Relaxed crystal structures

RbAu3Te2 (P-3m1), relaxed in r2SCAN+rVV10:
{"group": "P-3m1", "cell": {"a": 6.275, "c": 5.622}, "sites": [["Rb", "1b", 0, 0, 0.5], ["Au", "3e", 0.5, 0, 0], ["Te", "2d", "1/3", "2/3", 0.3361]]}

Cs3Au5Te4 (C2/m), relaxed in r2SCAN+rVV10:
{"group": "C2/m", "cell": {"a": 22.111, "b": 7.025, "c": 5.78, "beta": 92.83}, "sites": [["Au", "2a", 0, 0, 0], ["Au", "8j", 0.1195, 0.253, 0.0596], ["Te", "4i", 0.0809, 0, 0.3462], ["Te", "4i", 0.6581, 0, 0.7677], ["Cs", "2d", 0, 0.5, 0.5], ["Cs", "4i", 0.2301, 0, 0.7112]]}

Cs3Au5Te4 (C2/m), relaxed in r2SCAN+rVV10:
{"group": "C2/m", "cell": {"a": 21.406, "b": 5.902, "c": 7.577, "beta": 104.34}, "sites": [["Au", "2a", 0, 0, 0], ["Au", "8j", 0.124, 0.2521, 0.9006], ["Te", "4i", 0.12, 0, 0.1844], ["Te", "4i", 0.6287, 0, 0.6179], ["Cs", "2c", 0, 0, 0.5], ["Cs", "4i", 0.2533, 0, 0.7164]]}

CsAgAu2Te2 (Cccm), relaxed in r2SCAN+rVV10:
{"group": "Cccm", "cell": {"a": 7.074, "b": 17.795, "c": 5.975}, "sites": [["Ag", "4a", 0, 0, 0.25], ["Te", "8l", 0.2011, 0.1111, 0], ["Au", "8h", 0, 0.5843, 0.25], ["Cs", "4f", 0.25, 0.75, 0]]}

CsLiAu2Te2 (Cccm), relaxed in r2SCAN:
{"group": "Cccm", "cell": {"a": 6.483, "b": 17.865, "c": 6.758}, "sites": [["Li", "4a", 0, 0, 0.25], ["Te", "8l", 0.1991, 0.1071, 0], ["Au", "8h", 0, 0.5833, 0.25], ["Cs", "4f", 0.25, 0.75, 0]]}

CsAgAu2Te2 (C2/m), relaxed in r2SCAN:
{"group": "C2/m", "cell": {"a": 10.182, "b": 6.693, "c": 6.686, "beta": 83.37}, "sites": [["Ag", "2a", 0, 0, 0], ["Au", "4e", 0.25, 0.25, 0], ["Te", "4i", 0.1666, 0, 0.2866], ["Cs", "2d", 0, 0.5, 0.5]]}

CsCuAu2Te2 (Cccm), relaxed in r2SCAN:
{"group": "Cccm", "cell": {"a": 7.17, "b": 18.01, "c": 5.672}, "sites": [["Cu", "4a", 0, 0, 0.25], ["Te", "8l", 0.1882, 0.1005, 0], ["Au", "8h", 0, 0.583, 0.25], ["Cs", "4f", 0.25, 0.75, 0]]}

CsLiAu2Te2 (Cccm), relaxed in r2SCAN+rVV10:
{"group": "Cccm", "cell": {"a": 6.585, "b": 17.623, "c": 6.452}, "sites": [["Li", "4a", 0, 0, 0.25], ["Te", "8l", 0.1947, 0.1089, 0], ["Au", "8h", 0, 0.5833, 0.25], ["Cs", "4f", 0.25, 0.75, 0]]}
